Relaxed structures from a DFT study of an interstitial O2 molecule in amorphous In-Ga-Zn oxide (In:Ga:Zn = 1:3:6)

They can include metastable forms and reference structures, such as a clean host or a free molecule. Learned potentials proposed many of the starting structures, and made any amorphous part.

A periodic cell (Ga21In7O86Zn42, net moment 2 μB), relaxed in r2SCAN:
156
Lattice="12.5287 0 0 0 12.5287 0 0 0 12.5287" pbc="T T T"
O 10.48 5.984 0.017
O 4.912 4.179 0.057
O 1.652 5.108 0.119
O 4.66 12.05 0.14
Zn 11.688 1.831 0.203
Zn 3.574 5.553 0.55
In 8.461 8.878 0.488
Ga 9.42 12.18 0.559
O 6.578 1.885 0.838
O 7.383 5.169 0.79
O 10.531 3.189 0.922
O 3.235 9.434 1.038
O 6.601 9.692 0.982
O 9.697 10.447 1.216
Ga 6.361 3.652 1.31
Zn 4.946 8.565 1.324
O 0.163 10.036 1.471
Zn 4.948 0.76 1.624
O 0.201 0.933 1.64
Zn 1.87 2.093 1.608
Zn 1.504 8.506 1.646
O 0.105 6.649 1.754
Zn 1.146 11.742 1.804
Ga 1.236 5.227 2.018
Zn 10.702 6.766 1.971
O 8.79 7.556 2.01
O 9.384 0.654 2.071
O 2.956 5.791 2.342
O 3.295 1.14 2.498
Zn 7.963 5.872 2.535
Ga 11.147 10.192 2.454
Ga 10.007 3.426 2.644
O 0.952 3.542 2.584
Zn 6.994 10.771 2.636
O 6.432 12.509 2.635
Ga 7.755 1.255 2.736
O 8.133 3.135 2.731
O 5.31 3.564 2.76
Zn 11.22 0.795 2.94
O 9.915 5.251 3.012
O 4.977 7.924 3.118
O 10.965 8.562 3.271
Ga 3.479 6.989 3.623
O 1.969 8.111 3.573
O 1.961 11.38 3.597
O 11.34 11.557 3.651
Zn 9.054 8.531 3.784
O 10.96 2.47 3.93
O 7.555 9.679 3.991
Ga 2.752 0.459 4.093
Ga 5.355 4.626 4.17
O 7.033 5.466 4.17
O 3.298 3.183 4.327
Zn 0.072 8.076 4.38
Zn 5.765 9.048 4.463
O 7.868 1.367 4.626
In 0.52 3.099 4.601
Zn 2.538 9.736 4.605
Zn 7.707 3.378 4.734
O 1.149 1.125 4.797
Zn 9.958 5.728 4.894
O 4.266 5.868 4.883
Zn 0.3 11.716 4.894
O 1.44 4.997 5.232
O 11.625 6.711 5.345
O 4.289 10.008 5.316
O 4.086 0.47 5.369
O 8.979 7.414 5.377
O 0.692 9.672 5.407
O 3.078 3.053 5.527
O 5.836 3.372 5.63
Zn 7.129 6.742 5.634
O 9.133 4.152 5.787
Zn 10.341 2.568 5.903
Ga 8.046 0.272 6.067
Ga 5.154 1.715 6.171
O 11.904 3.658 6.291
Ga 0.003 5.431 6.324
Zn 2.921 5.729 6.328
O 6.371 8.424 6.26
O 8.716 11.127 6.381
Zn 4.724 11.506 6.472
Zn 7.956 9.44 6.63
O 3.027 7.603 6.71
Zn 10.299 7.725 6.809
O 6.363 0.442 6.898
O 9.567 1.073 6.866
O 12.378 11.786 6.928
Zn 4.555 8.641 7.028
Ga 0.276 9.921 7.175
O 7.128 5.818 7.342
Zn 10.394 11.64 7.274
Zn 5.758 4.41 7.393
O 11.109 9.325 7.54
O 3.848 4.707 7.788
In 8.974 4.702 7.823
O 10.616 6.006 7.752
O 0.782 6.179 7.827
O 4.459 2.016 7.882
Zn 0.748 0.571 8.104
O 4.335 10.576 8.117
O 1.32 2.523 8.208
O 8.682 8.456 8.217
Ga 3.052 3.075 8.434
Zn 2.089 7.639 8.383
O 7.127 3.408 8.474
O 1.426 9.469 8.476
Zn 6.177 1.598 8.806
Zn 9.422 1.569 8.778
O 10.135 3.332 8.882
In 7.164 7.216 8.947
Ga 11.949 6.121 9.031
O 5.338 8.111 8.984
O 11.454 0.871 9.105
Zn 2.576 10.816 9.161
O 9.704 11.296 9.242
In 12.098 2.954 9.355
O 1.945 0.01 9.489
In 10.281 9.202 9.537
Zn 4 5.61 9.613
Ga 5.115 9.801 9.615
O 7.842 0.982 9.704
O 8.484 5.691 9.811
Zn 7.957 11.604 9.918
O 2.666 6.837 10.028
Ga 7.268 4.241 10.114
O 3.231 3.691 10.213
O 5.9 5.513 10.198
O 11.393 7.418 10.219
O 12.463 4.875 10.317
Ga 11.091 12.073 10.322
O 6.535 10.524 10.428
O 11.734 10.396 10.617
O 5.625 1.936 10.72
O 3.61 9.907 10.764
Zn 9.659 6.682 10.968
O 8.84 8.457 11.077
Zn 1.722 0.74 11.236
O 0.319 2.213 11.213
O 8.092 3.273 11.425
Zn 1.56 3.704 11.356
Zn 3.053 8.046 11.443
Ga 4.25 2.786 11.537
Ga 7.264 1.564 11.579
O 10.679 0.3 11.941
In 0.041 6.432 11.966
Zn 0.407 9.988 11.988
Zn 6.02 5.926 12.098
O 7.878 12.321 12.078
O 1.186 8.183 12.177
Zn 6.265 11.174 12.24
O 2.762 2.074 12.347
O 1.664 11.603 12.346
Ga 3.341 10.846 12.411
Zn 9.328 4.346 12.504
O 4.6 7.149 12.495

A periodic cell (Ga21In7O86Zn42, net moment 2 μB), relaxed in HSE06:
156
Lattice="12.5287 0 0 0 12.5287 0 0 0 12.5287" pbc="T T T"
O 4.893 4.174 0.051
O 1.635 5.107 0.109
Zn 11.682 1.824 0.203
O 4.663 12.02 0.157
In 8.477 8.889 0.504
Zn 3.561 5.549 0.55
Ga 9.411 12.188 0.564
O 6.557 1.897 0.83
O 7.363 5.156 0.795
O 10.517 3.176 0.93
O 3.229 9.414 1.01
O 6.615 9.684 0.969
O 9.689 10.46 1.232
Ga 6.332 3.652 1.306
Zn 4.945 8.557 1.316
O 0.154 10.039 1.468
Zn 4.956 0.741 1.628
O 0.205 0.933 1.635
Zn 1.878 2.088 1.614
Zn 1.494 8.503 1.637
O 0.088 6.635 1.735
Zn 1.14 11.739 1.803
Ga 1.222 5.225 2.001
Zn 10.693 6.743 1.958
O 8.799 7.551 1.999
O 9.386 0.655 2.076
O 2.928 5.809 2.328
O 3.3 1.132 2.5
Zn 7.968 5.862 2.524
Ga 11.147 10.197 2.457
Ga 9.997 3.418 2.647
O 0.95 3.547 2.579
Zn 7.006 10.77 2.616
O 6.454 12.513 2.636
O 8.13 3.123 2.75
Ga 7.771 1.25 2.764
O 5.297 3.611 2.76
Zn 11.226 0.796 2.936
O 9.912 5.24 3.018
O 4.958 7.939 3.116
O 10.963 8.575 3.273
Ga 3.469 6.992 3.607
O 1.961 8.112 3.57
O 1.96 11.387 3.605
O 11.353 11.561 3.646
Zn 9.052 8.527 3.783
O 10.957 2.469 3.926
O 7.548 9.671 3.972
Ga 2.753 0.46 4.091
Ga 5.384 4.657 4.173
O 7.049 5.485 4.176
O 3.268 3.201 4.328
Zn 0.061 8.089 4.389
Zn 5.763 9.046 4.466
O 7.875 1.36 4.644
In 0.508 3.104 4.584
Zn 2.534 9.735 4.599
Zn 7.711 3.373 4.745
O 1.159 1.147 4.787
Zn 9.968 5.721 4.903
O 4.259 5.873 4.86
Zn 0.303 11.719 4.898
O 1.456 4.978 5.234
O 4.286 10.006 5.317
O 4.09 0.478 5.367
O 11.637 6.702 5.352
O 9 7.42 5.383
O 0.692 9.677 5.419
O 3.131 3.042 5.507
O 5.837 3.37 5.621
Zn 7.161 6.747 5.652
O 9.13 4.149 5.803
Zn 10.344 2.57 5.903
Ga 8.051 0.272 6.084
Ga 5.168 1.71 6.172
O 11.903 3.671 6.258
Ga 0.031 5.426 6.312
Zn 2.934 5.738 6.324
O 6.381 8.426 6.258
O 8.713 11.128 6.384
Zn 4.71 11.505 6.466
O 3.043 7.597 6.734
Zn 7.965 9.437 6.653
Zn 10.32 7.718 6.815
O 6.368 0.447 6.902
O 9.568 1.074 6.876
O 12.374 11.79 6.93
Zn 4.566 8.644 7.029
Ga 0.269 9.931 7.18
O 7.135 5.809 7.349
Zn 10.389 11.643 7.281
Zn 5.761 4.397 7.392
O 11.111 9.323 7.553
O 3.85 4.695 7.783
In 8.977 4.699 7.83
O 10.594 6.008 7.766
O 0.763 6.186 7.824
O 4.457 2.022 7.871
Zn 0.741 0.575 8.12
O 4.347 10.577 8.119
O 1.31 2.532 8.223
O 8.683 8.46 8.241
Ga 3.046 3.073 8.431
Zn 2.074 7.646 8.386
O 7.132 3.41 8.479
O 1.425 9.483 8.469
Zn 6.171 1.602 8.814
Zn 9.422 1.58 8.784
O 10.148 3.337 8.877
In 7.172 7.209 8.929
Ga 11.936 6.113 9.026
O 5.373 8.12 8.988
O 11.452 0.872 9.126
Zn 2.589 10.817 9.156
O 9.705 11.292 9.249
In 12.095 2.95 9.374
O 1.953 0.01 9.486
In 10.289 9.204 9.543
Zn 3.995 5.604 9.601
Ga 5.123 9.802 9.613
O 7.841 0.992 9.711
O 8.474 5.701 9.815
Zn 7.959 11.619 9.919
O 2.683 6.847 10.021
Ga 7.269 4.249 10.108
O 3.229 3.682 10.205
O 5.897 5.502 10.197
O 11.394 7.414 10.21
O 12.455 4.874 10.308
Ga 11.082 12.069 10.329
O 6.534 10.54 10.416
O 11.728 10.398 10.62
O 5.611 1.919 10.723
O 3.621 9.908 10.758
Zn 9.658 6.702 10.963
O 8.879 8.484 11.108
Zn 1.724 0.735 11.235
O 0.315 2.215 11.218
O 8.079 3.276 11.418
Zn 1.564 3.699 11.353
Zn 3.047 8.046 11.446
Ga 4.245 2.784 11.528
Ga 7.25 1.572 11.582
O 10.672 0.289 11.946
In 0.03 6.424 11.957
Zn 0.405 9.981 11.986
Zn 6.005 5.912 12.092
O 7.873 12.337 12.086
O 1.168 8.168 12.169
Zn 6.272 11.168 12.229
O 2.759 2.078 12.339
O 1.67 11.594 12.344
Ga 3.34 10.835 12.404
Zn 9.329 4.327 12.496
O 10.477 5.965 12.525
O 4.597 7.137 12.5

A periodic cell (Ga21In7O86Zn42, charge -1, net moment 1 μB), relaxed in r2SCAN:
156
Lattice="12.5287 0 0 0 12.5287 0 0 0 12.5287" pbc="T T T"
O 10.467 6.008 0.018
O 4.918 4.189 0.06
O 1.653 5.125 0.124
Zn 11.689 1.831 0.22
O 4.67 12.05 0.166
In 8.46 8.867 0.495
Zn 3.581 5.556 0.552
Ga 9.43 12.181 0.558
O 6.568 1.881 0.781
O 7.394 5.163 0.785
O 10.551 3.214 0.91
O 3.233 9.409 0.994
O 6.609 9.701 0.992
O 9.694 10.442 1.215
Ga 6.391 3.634 1.316
Zn 4.955 8.569 1.313
O 0.161 10.04 1.469
Zn 4.972 0.808 1.637
O 0.223 0.927 1.626
Zn 1.887 2.107 1.627
Zn 1.497 8.508 1.648
O 0.102 6.648 1.764
Zn 1.166 11.743 1.806
Ga 1.24 5.229 2.028
Zn 10.689 6.759 1.975
O 8.756 7.538 2.02
O 9.425 0.651 2.068
O 2.971 5.779 2.351
O 3.287 1.101 2.482
Ga 11.144 10.196 2.453
Ga 10.036 3.422 2.644
O 0.944 3.545 2.581
Zn 7.922 5.849 2.568
Zn 7.013 10.779 2.649
O 6.476 12.523 2.614
O 8.151 3.127 2.679
O 5.325 3.438 2.735
Ga 7.809 1.251 2.759
Zn 11.28 0.814 2.969
O 9.898 5.251 3.005
O 4.966 7.953 3.11
O 10.955 8.561 3.263
Ga 3.491 6.984 3.629
O 1.977 8.112 3.57
O 1.971 11.35 3.588
O 11.338 11.555 3.653
Zn 9.043 8.508 3.784
O 10.991 2.479 3.913
O 7.563 9.685 4.009
Ga 2.754 0.443 4.088
O 6.931 5.363 4.139
Ga 5.162 4.44 4.193
Zn 0.077 8.075 4.374
O 3.287 3.317 4.468
Zn 5.768 9.043 4.464
O 7.928 1.401 4.623
Zn 2.553 9.732 4.619
O 1.125 1.086 4.749
In 0.787 3.135 4.664
Zn 7.672 3.416 4.705
Zn 9.966 5.711 4.889
O 4.31 5.895 4.888
Zn 0.304 11.703 4.888
O 1.467 5.111 5.218
O 4.096 0.387 5.338
O 11.606 6.735 5.346
O 4.304 9.992 5.343
O 8.936 7.369 5.355
O 0.695 9.67 5.411
Zn 7.061 6.673 5.567
O 3.17 2.832 5.711
O 5.842 3.345 5.661
Zn 10.4 2.572 5.838
O 9.148 4.135 5.767
Ga 7.997 0.337 6.092
Ga 4.931 1.785 6.186
O 11.973 3.671 6.239
O 6.375 8.383 6.247
Ga 0.014 5.458 6.307
Zn 2.96 5.74 6.327
O 8.646 11.171 6.419
Zn 4.783 11.512 6.482
Zn 7.928 9.452 6.601
O 3.032 7.612 6.733
Zn 10.255 7.72 6.792
O 6.302 0.509 6.886
O 9.57 1.101 6.857
O 12.352 11.788 6.93
Zn 4.564 8.644 7.029
Ga 0.255 9.923 7.175
O 7.126 5.809 7.317
Zn 10.36 11.674 7.256
Zn 5.76 4.402 7.382
O 11.093 9.311 7.524
O 10.59 6.008 7.742
O 3.857 4.712 7.802
In 8.965 4.684 7.795
O 0.758 6.202 7.834
O 4.396 1.962 7.968
Zn 0.723 0.579 8.11
O 4.346 10.591 8.127
O 1.295 2.529 8.243
O 8.668 8.472 8.199
Ga 3.028 3.092 8.439
Zn 2.075 7.646 8.391
O 7.136 3.406 8.464
O 1.413 9.48 8.473
Zn 6.175 1.584 8.762
Zn 9.424 1.587 8.766
O 10.138 3.348 8.886
In 7.162 7.208 8.907
Ga 11.917 6.123 9.024
O 5.349 8.122 8.98
O 11.443 0.884 9.117
Zn 2.581 10.822 9.148
O 9.707 11.297 9.236
In 12.089 2.966 9.386
In 10.272 9.205 9.523
O 1.899 12.519 9.503
Zn 3.997 5.618 9.621
Ga 5.121 9.808 9.62
O 7.845 0.983 9.686
O 8.477 5.698 9.793
Zn 7.963 11.606 9.917
O 2.677 6.861 10.036
Ga 7.27 4.239 10.102
O 3.219 3.715 10.223
O 5.9 5.511 10.191
O 11.372 7.426 10.21
O 12.443 4.895 10.325
Ga 11.093 12.072 10.318
O 6.534 10.539 10.439
O 11.73 10.393 10.614
O 5.636 1.968 10.687
O 3.612 9.919 10.758
Zn 9.642 6.685 10.96
O 8.837 8.468 11.079
Zn 1.724 0.745 11.244
O 0.322 2.223 11.232
O 8.112 3.278 11.407
Zn 1.573 3.699 11.387
Ga 4.265 2.8 11.528
Zn 3.051 8.059 11.464
Ga 7.269 1.572 11.55
O 10.696 0.293 11.943
In 0.029 6.433 11.967
Zn 0.406 9.994 11.986
Zn 6.027 5.912 12.093
O 7.899 12.323 12.06
O 1.169 8.183 12.177
O 2.776 2.08 12.344
Zn 6.281 11.194 12.255
O 1.671 11.6 12.345
Ga 3.352 10.856 12.408
Zn 9.314 4.356 12.523
O 4.616 7.147 12.494

A periodic cell (Ga21In7O86Zn42, charge -1, net moment 1 μB), relaxed in HSE06:
156
Lattice="12.5287 0 0 0 12.5287 0 0 0 12.5287" pbc="T T T"
O 4.902 4.187 0.045
O 10.463 5.991 0
O 1.637 5.118 0.118
Zn 11.682 1.825 0.218
O 4.672 12.015 0.185
In 8.475 8.878 0.509
Zn 3.571 5.55 0.551
Ga 9.42 12.19 0.564
O 6.526 1.893 0.754
O 7.381 5.147 0.786
O 10.534 3.201 0.916
O 3.225 9.383 0.963
O 6.622 9.693 0.979
O 9.685 10.455 1.23
Ga 6.367 3.629 1.305
Zn 4.956 8.561 1.304
O 0.153 10.042 1.467
Zn 4.982 0.789 1.636
O 0.231 0.932 1.62
Zn 1.9 2.104 1.633
Zn 1.484 8.501 1.641
O 0.083 6.63 1.749
Zn 1.161 11.74 1.804
Ga 1.23 5.227 2.015
Zn 10.677 6.735 1.963
O 8.762 7.534 2.009
O 9.432 0.649 2.075
O 2.944 5.81 2.332
O 3.296 1.095 2.483
Ga 11.145 10.201 2.456
O 6.504 0.002 2.612
Ga 10.021 3.412 2.645
O 0.957 3.552 2.589
Zn 7.921 5.837 2.559
Zn 7.023 10.778 2.628
O 8.142 3.107 2.691
O 5.307 3.489 2.725
Ga 7.835 1.239 2.8
Zn 11.295 0.818 2.966
O 9.887 5.238 3.009
O 4.947 7.976 3.108
O 10.953 8.574 3.265
Ga 3.484 6.994 3.613
O 1.968 8.116 3.569
O 1.971 11.362 3.593
O 11.353 11.559 3.646
Zn 9.04 8.505 3.781
O 10.978 2.476 3.907
O 7.558 9.682 3.991
Ga 2.755 0.451 4.087
O 6.939 5.372 4.146
Ga 5.181 4.464 4.195
Zn 0.066 8.09 4.385
O 3.292 3.321 4.486
Zn 5.768 9.046 4.47
O 7.938 1.398 4.649
Zn 2.549 9.737 4.609
O 1.13 1.103 4.738
In 0.786 3.143 4.659
Zn 7.673 3.42 4.714
Zn 9.976 5.706 4.894
O 4.303 5.906 4.864
Zn 0.308 11.706 4.893
O 1.478 5.098 5.232
O 4.095 0.393 5.336
O 4.3 9.989 5.346
O 11.617 6.725 5.353
O 8.954 7.375 5.359
O 0.695 9.679 5.423
Zn 7.091 6.676 5.582
O 3.177 2.831 5.696
O 5.839 3.345 5.654
Zn 10.398 2.572 5.832
O 9.146 4.135 5.782
Ga 7.998 0.338 6.115
Ga 4.933 1.785 6.183
O 11.972 3.68 6.21
O 6.385 8.384 6.246
Ga 0.03 5.455 6.307
Zn 2.977 5.744 6.321
O 8.64 11.173 6.426
Zn 4.768 11.513 6.479
Zn 7.939 9.446 6.624
O 3.049 7.601 6.76
Zn 10.275 7.711 6.799
O 6.301 0.516 6.888
O 9.57 1.102 6.871
O 12.348 11.792 6.935
Zn 4.573 8.648 7.029
Ga 0.249 9.934 7.181
O 7.137 5.799 7.323
Zn 10.355 11.683 7.265
Zn 5.767 4.39 7.381
O 11.098 9.307 7.536
O 3.862 4.703 7.8
In 8.972 4.681 7.801
O 10.579 6.003 7.752
O 0.742 6.206 7.838
O 4.391 1.97 7.956
Zn 0.718 0.583 8.128
O 4.358 10.589 8.129
O 8.675 8.47 8.219
O 1.284 2.54 8.256
Ga 3.023 3.093 8.433
Zn 2.063 7.651 8.396
O 7.146 3.407 8.465
O 1.414 9.493 8.465
Zn 6.169 1.586 8.761
Zn 9.425 1.599 8.775
O 10.151 3.355 8.886
In 7.171 7.202 8.888
Ga 11.908 6.118 9.024
O 5.385 8.131 8.983
O 11.441 0.885 9.139
Zn 2.593 10.823 9.144
O 9.709 11.292 9.244
In 12.088 2.963 9.405
In 10.282 9.207 9.528
O 1.911 12.522 9.5
Zn 3.994 5.613 9.609
Ga 5.129 9.807 9.618
O 7.844 0.989 9.69
O 8.471 5.709 9.796
Zn 7.966 11.619 9.92
O 2.695 6.87 10.034
Ga 7.274 4.247 10.093
O 3.217 3.707 10.214
O 5.902 5.501 10.186
O 11.371 7.424 10.203
O 12.434 4.895 10.321
Ga 11.084 12.067 10.326
O 6.535 10.551 10.428
O 11.726 10.395 10.616
O 5.619 1.947 10.678
O 3.622 9.919 10.752
Zn 9.641 6.706 10.956
O 8.873 8.496 11.108
Zn 1.728 0.741 11.244
O 0.319 2.225 11.235
O 8.097 3.278 11.396
Zn 1.581 3.691 11.384
Ga 7.251 1.578 11.544
Ga 4.263 2.797 11.515
Zn 3.044 8.059 11.472
O 10.69 0.282 11.949
In 0.017 6.42 11.963
Zn 0.403 9.986 11.986
Zn 6.015 5.897 12.085
O 7.895 12.338 12.066
O 1.146 8.165 12.171
Zn 6.288 11.188 12.243
O 2.777 2.084 12.334
O 1.677 11.59 12.343
Ga 3.351 10.842 12.401
Zn 9.308 4.341 12.517
O 4.617 7.134 12.499

A periodic cell (Ga21In7O86Zn42, charge -2), relaxed in r2SCAN:
156
Lattice="12.5287 0 0 0 12.5287 0 0 0 12.5287" pbc="T T T"
Zn 9.216 4.35 0.027
O 10.42 5.977 0.04
O 1.626 5.148 0.133
O 4.709 11.995 0.242
Zn 11.642 1.827 0.279
In 8.502 8.838 0.399
Zn 3.624 5.636 0.481
Ga 9.408 12.245 0.577
O 6.491 1.961 0.8
O 7.4 5.137 0.829
O 3.178 9.35 0.805
O 10.525 3.246 0.924
O 6.68 9.699 1.022
Ga 6.221 3.73 1.242
Zn 4.992 8.67 1.27
O 12.511 10.111 1.405
O 9.41 10.604 1.513
Zn 1.408 8.574 1.579
Zn 5.029 0.758 1.665
O 0.22 1.007 1.681
Zn 1.889 2.159 1.694
Zn 1.088 11.76 1.729
O 0.092 6.651 1.826
O 9.467 0.807 2.036
Ga 1.28 5.262 2.038
Zn 10.69 6.774 2
O 8.816 7.563 2.047
O 2.985 5.931 2.278
O 3.403 1.275 2.521
Ga 11.021 10.263 2.506
Zn 7.434 10.804 2.531
O 6.606 12.487 2.541
Zn 8.046 5.831 2.574
Ga 7.817 1.313 2.744
Ga 10.047 3.417 2.678
O 1.063 3.616 2.746
O 8.162 3.176 2.771
O 5.25 3.653 2.757
Zn 11.288 0.846 3.012
O 9.986 5.238 3.078
O 4.929 8.239 3.134
O 10.985 8.629 3.318
Ga 3.523 7.141 3.536
O 2.008 8.256 3.499
O 2.068 11.373 3.469
O 11.332 11.602 3.693
Zn 9.069 8.461 3.853
Ga 2.785 0.474 4.018
O 10.953 2.465 3.999
O 7.719 9.782 4.045
Ga 5.355 4.712 4.158
O 7.046 5.512 4.198
Zn 0.151 8.232 4.301
Zn 5.919 9.233 4.451
O 1.122 1.062 4.622
O 7.829 1.399 4.627
Zn 2.657 9.824 4.608
Zn 7.687 3.423 4.734
In 0.675 3.07 4.798
O 4.31 6.025 4.792
Zn 0.329 11.716 4.868
Zn 10.307 5.54 4.98
O 11.93 6.797 5.314
O 4.007 0.55 5.388
O 9.204 7.269 5.391
O 0.8 9.78 5.395
O 1.754 4.79 5.502
O 4.373 10.052 5.494
O 5.737 3.463 5.637
Zn 7.332 6.745 5.689
O 11.729 4.09 5.924
O 9.035 4.191 5.851
Zn 10.316 2.682 5.958
Ga 8.003 0.287 6.053
Ga 5.096 1.797 6.169
O 6.58 8.483 6.169
Ga 0.3 5.555 6.342
Zn 3.17 5.769 6.363
Zn 4.741 11.592 6.549
Zn 10.6 7.724 6.646
O 8.741 11.217 6.553
O 3.138 7.633 6.715
O 6.297 0.488 6.805
O 9.438 1.214 6.905
Zn 4.786 8.462 6.901
Zn 8.056 9.501 6.887
O 12.304 11.786 6.894
O 1.156 2.178 7.015
Ga 0.361 10 7.177
Zn 5.898 4.46 7.432
O 7.117 6.009 7.473
Zn 10.385 12.018 7.451
O 11.342 9.152 7.618
O 10.729 6.057 7.706
In 9.006 4.922 7.83
O 4.346 2.04 7.863
O 4.017 4.812 7.873
O 0.892 6.353 7.898
Zn 0.77 0.524 8.014
O 1.243 3.147 8.158
O 1.786 9.733 8.256
Ga 3.115 3.247 8.435
Zn 2.232 7.817 8.403
O 7.265 3.487 8.463
O 8.691 8.603 8.506
O 4.652 11.501 8.519
Zn 8.653 1.972 8.594
O 10.064 3.287 8.674
O 5.417 8.47 8.801
Zn 5.517 0.806 8.967
O 11.606 0.853 9.047
Ga 12.006 6.14 9.024
In 7.161 7.351 9.241
Zn 2.584 11.115 9.28
O 9.797 11.362 9.32
O 2.035 0.37 9.452
In 11.877 2.906 9.462
O 7.469 0.888 9.627
In 10.473 9.275 9.551
Ga 5.169 10.071 9.622
Zn 4.047 5.693 9.74
O 8.63 5.655 9.821
Zn 8.061 11.621 10.003
Ga 7.31 4.342 10.104
O 2.798 7.033 10.06
O 3.169 3.779 10.223
O 5.946 5.609 10.218
O 11.394 7.364 10.227
O 12.447 4.835 10.289
O 12.155 10.542 10.318
Ga 11.235 12.115 10.319
O 6.669 10.47 10.545
O 3.61 10.079 10.699
O 5.359 1.758 10.75
Zn 9.589 6.874 11.06
Zn 1.651 0.826 11.281
O 0.21 2.247 11.251
O 8.027 3.225 11.364
Zn 1.474 3.747 11.362
O 7.713 7.586 11.409
Ga 7.084 1.579 11.515
Zn 2.972 8.201 11.549
Ga 4.148 2.821 11.56
O 10.144 9.13 11.697
O 10.779 0.193 11.995
In 12.463 6.383 12.01
Zn 12.197 9.665 12.016
Zn 6.345 6.351 12.099
O 7.899 12.425 12.06
O 0.99 8.176 12.177
Zn 6.337 11.178 12.321
O 2.63 2.214 12.381
Ga 3.305 10.932 12.387
O 1.722 11.793 12.403
O 4.861 4.214 12.52
O 4.669 7.196 12.519

A periodic cell (Ga21In7O86Zn42, charge -2), relaxed in HSE06:
156
Lattice="12.5287 0 0 0 12.5287 0 0 0 12.5287" pbc="T T T"
Zn 9.21 4.343 0.018
O 10.428 5.963 0.023
O 4.666 7.191 0.002
O 1.613 5.149 0.132
Zn 11.641 1.829 0.272
O 4.718 11.969 0.268
In 8.494 8.828 0.402
Zn 3.625 5.631 0.497
Ga 9.4 12.258 0.579
O 6.439 1.973 0.761
O 7.396 5.128 0.835
O 3.173 9.347 0.796
O 10.504 3.233 0.925
O 6.689 9.698 1.013
Ga 6.211 3.728 1.233
Zn 4.989 8.671 1.271
O 12.508 10.111 1.394
O 9.419 10.606 1.49
Zn 1.407 8.576 1.571
Zn 5.041 0.758 1.665
O 0.229 1.017 1.669
Zn 1.904 2.164 1.696
Zn 1.083 11.762 1.719
O 0.076 6.638 1.82
O 9.477 0.797 2.047
Ga 1.269 5.263 2.03
Zn 10.677 6.746 1.983
O 8.82 7.559 2.039
O 2.961 5.946 2.274
O 3.41 1.276 2.528
Ga 11.024 10.27 2.494
Zn 7.44 10.805 2.518
O 6.631 12.503 2.548
Zn 8.037 5.83 2.574
Ga 10.028 3.407 2.673
O 5.235 3.691 2.74
Ga 7.854 1.293 2.801
O 8.149 3.152 2.779
O 1.071 3.625 2.752
Zn 11.311 0.854 3.007
O 9.968 5.223 3.076
O 4.917 8.242 3.134
O 10.986 8.648 3.317
Ga 3.515 7.145 3.527
O 2.004 8.26 3.498
O 2.061 11.389 3.481
O 11.35 11.607 3.674
Zn 9.077 8.465 3.847
Ga 2.779 0.488 4.019
O 10.937 2.464 3.987
O 7.712 9.775 4.025
Ga 5.352 4.717 4.157
O 7.04 5.51 4.205
Zn 0.146 8.239 4.304
Zn 5.917 9.232 4.452
O 1.121 1.084 4.617
Zn 2.655 9.831 4.601
O 7.859 1.402 4.663
Zn 7.683 3.437 4.74
In 0.685 3.08 4.792
O 4.289 6.018 4.773
Zn 0.33 11.716 4.868
Zn 10.309 5.534 4.976
O 11.94 6.789 5.312
O 3.998 0.564 5.388
O 9.217 7.271 5.386
O 0.801 9.783 5.403
O 1.752 4.772 5.524
O 4.373 10.054 5.497
O 5.733 3.46 5.628
Zn 7.357 6.744 5.702
Zn 10.305 2.67 5.929
O 11.733 4.08 5.904
O 9.038 4.189 5.866
Ga 8.002 0.293 6.088
Ga 5.089 1.802 6.169
O 6.587 8.479 6.161
Ga 0.294 5.543 6.343
Zn 3.173 5.768 6.361
Zn 4.731 11.603 6.54
Zn 10.622 7.704 6.647
O 8.726 11.217 6.559
O 3.16 7.623 6.734
O 6.287 0.494 6.798
O 9.442 1.214 6.927
Zn 4.799 8.468 6.91
Zn 8.051 9.494 6.907
O 12.298 11.784 6.896
O 1.135 2.188 7.051
Ga 0.35 10.003 7.176
Zn 5.914 4.463 7.428
O 7.14 6.007 7.484
Zn 10.378 12.004 7.451
O 11.331 9.158 7.613
O 10.741 6.037 7.704
In 9.021 4.916 7.841
O 4.337 2.044 7.855
O 4.03 4.806 7.866
O 0.885 6.345 7.892
Zn 0.756 0.523 8.028
O 1.249 3.129 8.166
O 1.762 9.729 8.263
Ga 3.118 3.256 8.432
Zn 2.222 7.816 8.398
O 7.277 3.498 8.464
O 8.695 8.601 8.523
O 4.652 11.49 8.514
Zn 8.661 1.986 8.607
O 10.069 3.301 8.72
O 5.456 8.484 8.8
Zn 5.502 0.806 8.962
Ga 12.011 6.136 9.025
O 11.606 0.858 9.073
In 7.175 7.349 9.25
Zn 2.595 11.097 9.279
O 9.794 11.357 9.326
O 2.025 0.343 9.455
In 11.881 2.904 9.475
In 10.475 9.274 9.546
O 7.461 0.9 9.628
Ga 5.181 10.073 9.624
Zn 4.056 5.693 9.726
O 8.638 5.668 9.82
Zn 8.062 11.645 10.01
Ga 7.322 4.357 10.096
O 2.82 7.042 10.05
O 3.175 3.783 10.214
O 5.958 5.615 10.208
O 11.407 7.365 10.215
O 12.45 4.836 10.287
O 12.123 10.533 10.335
Ga 11.224 12.112 10.325
O 6.672 10.488 10.54
O 5.34 1.751 10.738
O 3.627 10.081 10.701
Zn 9.599 6.896 11.064
Zn 1.665 0.832 11.279
O 0.216 2.256 11.252
O 8.009 3.232 11.355
Zn 1.486 3.751 11.358
O 7.704 7.583 11.417
Ga 7.064 1.589 11.504
Zn 2.976 8.198 11.547
Ga 4.154 2.831 11.553
O 10.126 9.075 11.688
O 10.766 0.196 11.994
In 12.46 6.37 12.005
Zn 12.179 9.626 12.014
Zn 6.337 6.344 12.094
O 7.897 12.446 12.063
O 0.982 8.152 12.176
Zn 6.347 11.182 12.317
O 2.639 2.23 12.374
Ga 3.313 10.928 12.387
O 1.747 11.805 12.408
O 4.861 4.227 12.504
